Relaxed structures: Fm-3m BaSe(100) on I41/amd TiO2(112)

5 cells of BaSe(100) on 4 of TiO2(112), with [031] along [1-10]; the film is strained by +4.5% and +2.5% in the plane and −1.0% along its normal. The learned potential PET-MAD placed the film on the substrate, for up to three pairs of terminations. DFT then relaxed up to 6 Å on each side of the interface, with the rest of the substrate held and the rest of the film rigid, and the same atoms of each slab alone.

The interface (30 Ba, 128 O, 30 Se and 64 Ti atoms), relaxed in r2SCAN+rVV10:
252
Lattice="10.7065 0 0 0 10.9188 0 0 0 50.4" pbc="T T F"
O 5.276 2.22 6.685
O 10.629 2.22 6.685
O 4.09 4.95 6.687
O 9.444 4.95 6.687
O 5.276 7.679 6.685
O 10.629 7.679 6.685
O 4.09 10.409 6.687
O 9.444 10.409 6.687
Ti 4.228 1.005 7.672
Ti 9.581 1.005 7.672
Ti 5.136 3.733 7.672
Ti 10.489 3.733 7.672
Ti 4.228 6.464 7.672
Ti 9.581 6.464 7.672
Ti 5.136 9.193 7.672
Ti 10.489 9.193 7.672
O 0.067 0.151 8.666
O 5.42 0.151 8.666
O 3.947 2.88 8.667
O 9.3 2.88 8.667
O 0.067 5.61 8.666
O 5.42 5.61 8.666
O 3.947 8.339 8.667
O 9.3 8.339 8.667
O 2.679 0.786 8.927
O 8.033 0.786 8.927
O 1.334 3.515 8.929
O 6.687 3.515 8.929
O 2.679 6.245 8.927
O 8.033 6.245 8.927
O 1.334 8.975 8.929
O 6.687 8.975 8.929
Ti 2.595 2.453 9.954
Ti 7.948 2.453 9.954
Ti 1.419 5.182 9.951
Ti 6.772 5.182 9.951
Ti 2.595 7.912 9.954
Ti 7.948 7.912 9.954
Ti 1.419 10.641 9.951
Ti 6.772 10.641 9.951
O 1.326 1.464 10.92
O 6.679 1.464 10.92
O 2.688 4.193 10.921
O 8.041 4.193 10.921
O 1.326 6.923 10.92
O 6.679 6.923 10.92
O 2.688 9.653 10.921
O 8.041 9.653 10.921
O 3.99 2.121 11.304
O 9.344 2.121 11.304
O 0.023 4.851 11.303
O 5.377 4.851 11.303
O 3.99 7.58 11.304
O 9.344 7.58 11.304
O 0.023 10.311 11.303
O 5.377 10.311 11.303
Ti 0 1.102 12.266
Ti 5.353 1.102 12.266
Ti 4.015 3.832 12.266
Ti 9.368 3.832 12.266
Ti 0 6.561 12.266
Ti 5.353 6.561 12.266
Ti 4.015 9.291 12.266
Ti 9.368 9.291 12.266
O 4.015 0.102 13.239
O 9.368 0.102 13.239
O 0 2.831 13.239
O 5.353 2.831 13.239
O 4.015 5.561 13.239
O 9.368 5.561 13.239
O 0 8.291 13.239
O 5.353 8.291 13.239
O 1.338 0.79 13.626
O 6.692 0.79 13.626
O 2.677 3.52 13.626
O 8.03 3.52 13.626
O 1.338 6.249 13.626
O 6.692 6.249 13.626
O 2.677 8.979 13.626
O 8.03 8.979 13.626
Ti 1.338 2.519 14.599
Ti 6.692 2.519 14.599
Ti 2.677 5.249 14.599
Ti 8.03 5.249 14.599
Ti 1.338 7.979 14.599
Ti 6.692 7.979 14.599
Ti 2.677 10.709 14.599
Ti 8.03 10.709 14.599
O 2.677 1.519 15.572
O 8.03 1.519 15.572
O 1.338 4.249 15.572
O 6.692 4.249 15.572
O 2.677 6.978 15.572
O 8.03 6.978 15.572
O 1.338 9.708 15.572
O 6.692 9.708 15.572
O 0 2.208 15.959
O 5.353 2.208 15.959
O 4.015 4.937 15.959
O 9.368 4.937 15.959
O 0 7.667 15.959
O 5.353 7.667 15.959
O 4.015 10.397 15.959
O 9.368 10.397 15.959
Ti 4.015 1.207 16.932
Ti 9.368 1.207 16.932
Ti 0 3.937 16.932
Ti 5.353 3.937 16.932
Ti 4.015 6.667 16.932
Ti 9.368 6.667 16.932
Ti 0 9.396 16.932
Ti 5.353 9.396 16.932
O 0 0.207 17.904
O 5.353 0.207 17.904
O 4.015 2.937 17.904
O 9.368 2.937 17.904
O 0 5.666 17.904
O 5.353 5.666 17.904
O 4.015 8.396 17.904
O 9.368 8.396 17.904
O 2.677 0.895 18.292
O 8.03 0.895 18.292
O 1.338 3.625 18.292
O 6.692 3.625 18.292
O 2.677 6.355 18.292
O 8.03 6.355 18.292
O 1.338 9.084 18.292
O 6.692 9.084 18.292
Ti 2.677 2.625 19.264
Ti 8.03 2.625 19.264
Ti 1.338 5.354 19.264
Ti 6.692 5.354 19.264
Ti 2.677 8.084 19.264
Ti 8.03 8.084 19.264
Ti 1.338 10.814 19.264
Ti 6.692 10.814 19.264
O 6.665 1.614 20.229
O 2.68 4.34 20.234
O 8.088 4.351 20.157
O 1.292 7.093 20.21
O 6.631 7.099 20.178
O 2.707 9.801 20.214
O 8.062 9.825 20.239
O 1.364 1.607 20.29
O 4.024 2.269 20.615
O 9.403 2.274 20.638
O 5.349 4.984 20.615
O 10.692 5.036 20.612
O 3.972 7.693 20.606
O 5.371 10.452 20.61
O 9.318 7.753 20.651
O 0.053 10.485 20.68
Ti 5.3 6.662 21.501
Ti 4.073 9.465 21.534
Ti 5.295 1.284 21.577
Ti 9.467 4.002 21.609
Ti 10.638 6.77 21.567
Ti 9.442 9.552 21.592
Ti 10.688 1.387 21.706
Ti 3.938 3.942 21.682
O 4.038 0.183 22.582
O 7.908 3.724 22.639
O 5.258 8.385 22.572
O 10.673 8.409 22.63
O 9.42 0.272 22.691
O 5.243 2.905 22.71
O 10.63 2.993 22.694
O 4.11 5.636 22.684
O 9.447 5.7 22.719
O 6.745 6.402 22.715
O 6.722 0.933 22.81
O 1.321 6.33 22.811
O 2.609 3.597 22.863
O 2.695 9.071 22.854
O 8.101 9.171 22.931
O 1.344 0.983 23.106
Ti 6.755 8.338 23.728
Ti 6.872 2.882 23.768
Ti 2.562 5.464 23.777
Ti 1.508 8.165 23.832
Ti 7.802 0.106 23.941
Ti 7.893 5.654 23.85
Ti 2.545 10.849 23.855
Ti 1.7 2.596 24.432
O 6.508 9.853 24.693
O 7.888 1.734 24.826
O 2.551 6.983 24.847
O 1.354 9.687 24.836
O 3.071 1.396 24.871
O 7.085 4.348 24.884
O 7.581 7.143 24.907
O 1.971 4.321 25.1
Se 0.57 2.039 26.539
Ba 8.321 3.298 27.185
Ba 4.49 1.033 27.278
Ba 2.235 5.74 27.329
Se 9.761 6.512 27.292
Ba 0.1 9.708 27.296
Se 5.165 4.285 27.43
Ba 6.549 7.705 27.373
Se 3.433 8.913 27.453
Se 7.715 10.844 27.46
Se 4.264 1.147 30.546
Se 8.612 3.294 30.526
Ba 7.554 0.03 30.607
Ba 1.076 2.231 30.594
Ba 5.357 4.394 30.592
Se 2.139 5.457 30.6
Ba 9.668 6.551 30.557
Se 6.487 7.656 30.608
Ba 3.272 8.794 30.614
Se 0.081 9.903 30.563
Se 7.527 0.032 33.855
Ba 4.315 1.124 33.855
Se 1.103 2.216 33.855
Ba 8.598 3.308 33.855
Se 5.386 4.4 33.855
Ba 2.174 5.492 33.855
Se 9.669 6.583 33.855
Ba 6.457 7.675 33.855
Se 3.245 8.767 33.855
Ba 0.033 9.859 33.855
Ba 7.527 0.032 37.126
Se 4.315 1.124 37.126
Ba 1.103 2.216 37.126
Se 8.598 3.308 37.126
Ba 5.386 4.4 37.126
Se 2.174 5.492 37.126
Ba 9.669 6.583 37.126
Se 6.457 7.675 37.126
Ba 3.245 8.767 37.126
Se 0.033 9.859 37.126
Se 7.525 0.028 40.407
Ba 4.321 1.125 40.415
Se 1.101 2.211 40.407
Ba 8.603 3.309 40.415
Se 5.384 4.395 40.407
Ba 2.179 5.492 40.415
Se 9.666 6.579 40.407
Ba 6.462 7.676 40.415
Se 3.242 8.763 40.407
Ba 0.038 9.86 40.415
Ba 7.528 0.024 43.597
Se 4.315 1.116 43.627
Ba 1.104 2.208 43.597
Se 8.598 3.3 43.627
Ba 5.387 4.392 43.597
Se 2.174 5.484 43.627
Ba 9.67 6.576 43.597
Se 6.456 7.668 43.627
Ba 3.246 8.759 43.597
Se 0.033 9.851 43.627

The strained slab of Fm-3m BaSe(100) alone (30 Ba and 30 Se atoms), relaxed in r2SCAN+rVV10:
60
Lattice="10.7065 0 0 0 10.9188 0 0 0 30.24" pbc="T T F"
Se 7.469 0.069 6.979
Ba 4.261 1.169 7.012
Se 1.045 2.253 6.979
Ba 8.543 3.343 7.014
Se 5.325 4.431 6.978
Ba 2.115 5.528 7.013
Se 9.609 6.621 6.979
Ba 6.395 7.707 7.012
Se 3.184 8.797 6.979
Ba 10.682 9.891 7.012
Ba 7.471 0.07 10.196
Se 4.256 1.166 10.207
Ba 1.047 2.255 10.197
Se 8.539 3.347 10.207
Ba 5.329 4.439 10.2
Se 2.115 5.532 10.207
Ba 9.611 6.625 10.197
Se 6.397 7.713 10.206
Ba 3.188 8.807 10.198
Se 10.68 9.899 10.206
Se 7.469 0.075 13.49
Ba 4.257 1.167 13.49
Se 1.045 2.259 13.49
Ba 8.54 3.35 13.49
Se 5.328 4.442 13.49
Ba 2.116 5.534 13.49
Se 9.61 6.626 13.49
Ba 6.398 7.718 13.49
Se 3.186 8.81 13.49
Ba 10.681 9.902 13.49
Ba 7.469 0.075 16.76
Se 4.257 1.167 16.76
Ba 1.045 2.259 16.76
Se 8.54 3.35 16.76
Ba 5.328 4.442 16.76
Se 2.116 5.534 16.76
Ba 9.61 6.626 16.76
Se 6.398 7.718 16.76
Ba 3.186 8.81 16.76
Se 10.681 9.902 16.76
Se 7.467 0.07 20.042
Ba 4.262 1.167 20.049
Se 1.043 2.254 20.042
Ba 8.545 3.351 20.049
Se 5.325 4.438 20.042
Ba 2.121 5.535 20.049
Se 9.608 6.622 20.042
Ba 6.403 7.719 20.049
Se 3.184 8.805 20.042
Ba 10.686 9.902 20.049
Ba 7.47 0.067 23.232
Ba 1.046 2.251 23.232
Ba 5.329 4.434 23.232
Ba 9.611 6.618 23.232
Ba 3.187 8.802 23.232
Se 4.257 1.159 23.262
Se 8.539 3.343 23.262
Se 2.115 5.527 23.262
Se 6.398 7.71 23.262
Se 10.681 9.894 23.262
